Relaxed structures: Pm-3m ScF3(110) on R-3m LaSb5O12(10-14)

3 cells of ScF3(110) on 1 of LaSb5O12(10-14), with [1-11] along [1-210]; the film is strained by +4.3% and +1.6% in the plane and −2.7% along its normal. The learned potential PET-MAD placed the film on the substrate, for up to three pairs of terminations. DFT then relaxed up to 6 Å on each side of the interface, with the rest of the substrate held and the rest of the film rigid, and the same atoms of each slab alone.

The interface (63 F, 6 La, 72 O, 30 Sb and 21 Sc atoms), relaxed in r2SCAN+rVV10:
192
Lattice="7.285 0 0 0 10.0328 0 0 0 56" pbc="T T F"
O 6.77 6.853 7.376
Sb 1.395 6.345 7.659
O 0.045 0.133 8.277
Sb 0.007 2.056 8.345
O 6.149 7.578 8.461
O 1.693 7.929 8.71
O 1.347 5.138 9.248
O 5.78 2.18 9.607
O 5.606 5.07 9.646
Sb 0.101 8.704 9.575
O 1.456 2.24 9.651
La 3.761 3.837 9.856
O 3.626 1.197 10.61
O 5.926 9.453 10.746
Sb 7.187 5.265 10.755
O 1.364 9.505 10.883
O 0.037 7.252 10.96
Sb 5.441 1.246 11.345
Sb 1.82 1.316 11.384
O 3.579 5.37 11.75
Sb 3.642 7.369 11.75
O 4.994 3.119 11.934
O 2.269 3.16 11.936
O 7.256 1.448 12.097
O 5.054 0.375 13.082
O 2.187 0.461 13.139
Sb 3.637 3.921 13.133
O 5.095 7.429 13.082
O 2.218 7.477 13.11
La 0.008 8.916 13.062
O 0 6.421 14.082
O 2.272 4.724 14.285
O 5.013 4.724 14.285
Sb 3.642 0.519 14.489
O 3.642 2.501 14.488
Sb 1.821 6.568 14.83
Sb 5.464 6.568 14.83
O 0 0.602 15.173
Sb 0 2.583 15.172
O 1.371 8.411 15.376
O 5.914 8.411 15.376
O 3.642 6.715 15.579
O 1.438 2.691 16.531
O 5.847 2.691 16.531
La 3.642 4.196 16.55
Sb 0 9.213 16.55
O 1.438 5.702 16.568
O 5.847 5.702 16.568
O 3.642 1.678 17.52
O 1.371 10.014 17.724
O 5.914 10.014 17.724
Sb 0 5.809 17.927
O 0 7.791 17.926
Sb 1.821 1.825 18.269
Sb 5.464 1.825 18.269
O 3.642 5.891 18.611
Sb 3.642 7.873 18.61
O 2.272 3.668 18.814
O 5.013 3.668 18.814
O 0 1.972 19.017
O 2.204 0.959 20.007
O 5.081 0.959 20.007
Sb 3.642 4.47 19.988
O 2.204 7.98 19.969
O 5.081 7.98 19.969
La 0 9.486 19.988
O 0 6.968 20.958
O 2.272 5.271 21.162
O 5.013 5.271 21.162
Sb 3.642 1.066 21.366
O 3.642 3.048 21.364
Sb 1.821 7.114 21.707
Sb 5.464 7.114 21.707
O 0 1.149 22.05
Sb 0 3.13 22.048
O 1.371 8.958 22.252
O 5.914 8.958 22.252
O 3.642 7.261 22.456
O 1.413 3.249 23.439
O 5.825 3.202 23.379
La 3.636 4.732 23.419
O 1.413 6.239 23.42
O 5.854 6.244 23.436
Sb 0.001 9.77 23.429
O 3.615 2.228 24.428
O 1.38 0.52 24.627
O 5.917 0.523 24.61
Sb -0.001 6.324 24.788
O 7.268 8.318 24.803
Sb 5.465 2.375 25.149
Sb 1.8 2.398 25.191
Sb 3.709 8.491 25.189
O 3.593 6.481 25.29
O 5.01 4.232 25.632
O 2.266 4.252 25.754
O 7.271 2.514 25.887
O 2.413 8.466 26.671
Sb 3.696 5.122 26.798
O 4.967 8.801 26.829
La 0.131 9.834 26.848
O 4.998 1.611 26.879
O 2.163 1.567 26.967
O 5.069 6.285 27.523
Sb 3.815 7.789 28.1
O 2.674 6.156 28.233
Sb 3.643 1.813 28.25
O 3.665 3.824 28.318
F 6.9 1.268 28.724
F 0.271 8.481 28.755
O 2.985 9.039 29.244
F 4.702 7.143 29.822
Sc 3.808 5.226 30.171
F 5.301 3.234 30.286
Sc 1.466 8.405 30.406
Sc 6.441 1.638 30.554
F 2.396 6.545 30.764
F 0.411 0.079 30.92
F 2.769 4.024 31.436
F 5.003 0.681 31.49
F 0.443 2.695 31.544
F 0.026 7.426 31.477
F 5.104 5.579 31.714
F 2.637 9.069 31.894
F 2.783 1.653 33.036
Sc 1.621 3.343 33.02
F 0.399 4.999 33.047
Sc 6.367 6.602 32.987
F 5.173 8.296 33.062
Sc 3.958 9.946 33.052
F 5.195 0.796 34.404
F 0.339 2.468 34.404
F 2.767 4.14 34.404
F 5.195 5.812 34.404
F 0.339 7.485 34.404
F 2.767 9.157 34.404
Sc 6.41 1.632 35.79
F 5.195 3.304 35.79
Sc 3.981 4.976 35.79
F 2.767 6.649 35.79
Sc 1.553 8.321 35.79
F 0.339 9.993 35.79
F 5.195 0.796 37.177
F 0.339 2.468 37.177
F 2.767 4.14 37.177
F 5.195 5.812 37.177
F 0.339 7.485 37.177
F 2.767 9.157 37.177
F 2.767 1.632 38.563
Sc 1.553 3.304 38.563
F 0.339 4.976 38.563
Sc 6.41 6.649 38.563
F 5.195 8.321 38.563
Sc 3.981 9.993 38.563
F 5.195 0.796 39.95
F 0.339 2.468 39.95
F 2.767 4.14 39.95
F 5.195 5.812 39.95
F 0.339 7.485 39.95
F 2.767 9.157 39.95
Sc 6.41 1.632 41.336
F 5.195 3.304 41.336
Sc 3.981 4.976 41.336
F 2.767 6.649 41.336
Sc 1.553 8.321 41.336
F 0.339 9.993 41.336
F 5.195 0.796 42.723
F 0.339 2.468 42.723
F 2.767 4.14 42.723
F 5.195 5.812 42.723
F 0.339 7.485 42.723
F 2.767 9.157 42.723
F 2.764 1.629 44.048
F 0.336 4.974 44.048
F 5.193 8.318 44.048
Sc 1.553 3.303 44.091
Sc 6.41 6.647 44.091
Sc 3.981 9.992 44.091
F 5.093 0.712 45.573
F 0.447 2.548 45.576
F 2.665 4.057 45.573
F 5.303 5.893 45.576
F 0.236 7.401 45.573
F 2.875 9.237 45.576
F 5.192 3.295 46.602
F 2.764 6.639 46.602
F 0.336 9.984 46.602
Sc 6.414 1.627 46.754
Sc 3.986 4.971 46.754
Sc 1.557 8.315 46.754
F 6.42 1.632 48.578
F 3.991 4.976 48.578
F 1.563 8.32 48.578

The strained slab of Pm-3m ScF3(110) alone (63 F and 21 Sc atoms), relaxed in r2SCAN+rVV10:
84
Lattice="7.285 0 0 0 10.0328 0 0 0 33.6" pbc="T T F"
F 6.417 1.574 6.792
F 3.979 4.911 6.791
F 1.553 8.261 6.792
Sc 6.433 1.585 8.604
Sc 4.003 4.929 8.603
Sc 1.575 8.273 8.603
F 5.223 3.26 8.79
F 2.794 6.603 8.789
F 0.365 9.948 8.792
F 5.116 0.664 9.792
F 0.473 2.509 9.783
F 2.689 4.008 9.793
F 5.328 5.854 9.783
F 0.261 7.351 9.792
F 2.901 9.196 9.783
F 2.791 1.58 11.315
Sc 1.578 3.252 11.272
F 0.363 4.924 11.315
Sc 6.434 6.596 11.271
F 5.22 8.269 11.316
Sc 4.006 9.941 11.271
F 5.221 0.744 12.641
F 0.364 2.416 12.641
F 2.792 4.088 12.641
F 5.221 5.76 12.641
F 0.364 7.432 12.641
F 2.792 9.105 12.641
Sc 6.435 1.58 14.027
F 5.221 3.252 14.027
Sc 4.007 4.924 14.027
F 2.792 6.596 14.027
Sc 1.578 8.268 14.027
F 0.364 9.941 14.027
F 5.221 0.744 15.414
F 0.364 2.416 15.414
F 2.792 4.088 15.414
F 5.221 5.76 15.414
F 0.364 7.432 15.414
F 2.792 9.105 15.414
F 2.792 1.58 16.8
Sc 1.578 3.252 16.8
F 0.364 4.924 16.8
Sc 6.435 6.596 16.8
F 5.221 8.268 16.8
Sc 4.007 9.941 16.8
F 5.221 0.744 18.187
F 0.364 2.416 18.187
F 2.792 4.088 18.187
F 5.221 5.76 18.187
F 0.364 7.432 18.187
F 2.792 9.105 18.187
Sc 6.435 1.58 19.573
F 5.221 3.252 19.573
Sc 4.007 4.924 19.573
F 2.792 6.596 19.573
Sc 1.578 8.268 19.573
F 0.364 9.941 19.573
F 5.221 0.744 20.96
F 0.364 2.416 20.96
F 2.792 4.088 20.96
F 5.221 5.76 20.96
F 0.364 7.432 20.96
F 2.792 9.105 20.96
F 2.79 1.577 22.285
Sc 1.578 3.251 22.328
F 0.361 4.921 22.285
Sc 6.435 6.595 22.328
F 5.218 8.266 22.285
Sc 4.007 9.939 22.328
F 5.118 0.66 23.81
F 0.472 2.496 23.813
F 2.69 4.005 23.81
F 5.329 5.84 23.813
F 0.262 7.349 23.81
F 2.9 9.185 23.813
F 5.218 3.243 24.839
F 2.789 6.587 24.839
F 0.361 9.931 24.839
Sc 6.439 1.574 24.992
Sc 4.011 4.919 24.992
Sc 1.583 8.263 24.992
F 6.445 1.579 26.815
F 4.017 4.924 26.815
F 1.588 8.268 26.815
